Relaxed structures: P3121 Te(10-10) on C2/m Ga4GeO8(001)

2 cells of Te(10-10) on 3 of Ga4GeO8(001), with [1-21-3] along [1-30]; the film is strained by +2.4% and +1.0% in the plane and −2.1% along its normal. The learned potential PET-MAD placed the film on the substrate, for up to three pairs of terminations. DFT then relaxed up to 6 Å on each side of the interface, with the rest of the substrate held and the rest of the film rigid, and the same atoms of each slab alone.

The strained slab of P3121 Te(10-10) alone (Te36), relaxed in r2SCAN+rVV10:
36
Lattice="4.5107 6.0915 0 -4.5107 6.0915 0 0 0 34.56" pbc="T T F"
Te -2.299 4.678 6.935
Te 2.211 4.678 6.934
Te -0.531 6.688 7.856
Te 3.979 6.688 7.856
Te -2.372 8.73 8.818
Te 2.139 8.73 8.819
Te -0.148 4.657 10.635
Te -0.148 10.749 10.635
Te -2.869 6.691 11.596
Te 1.641 6.691 11.596
Te -0.085 2.635 12.605
Te -0.085 8.727 12.605
Te -2.356 4.662 14.38
Te 2.155 4.662 14.38
Te -0.614 6.691 15.385
Te 3.897 6.691 15.385
Te -2.34 8.727 16.393
Te 2.17 8.727 16.393
Te -0.1 4.662 18.168
Te -0.1 10.754 18.168
Te -2.869 6.691 19.173
Te 1.641 6.691 19.173
Te -0.085 2.635 20.181
Te -0.085 8.727 20.181
Te -2.356 4.662 21.956
Te 2.155 4.662 21.956
Te -0.614 6.691 22.961
Te 3.897 6.691 22.961
Te -2.357 8.717 23.943
Te 2.153 8.718 23.943
Te -0.114 4.667 25.783
Te -0.114 10.759 25.783
Te -2.884 6.681 26.856
Te 1.626 6.681 26.856
Te -0.038 2.629 27.745
Te -0.038 8.72 27.745
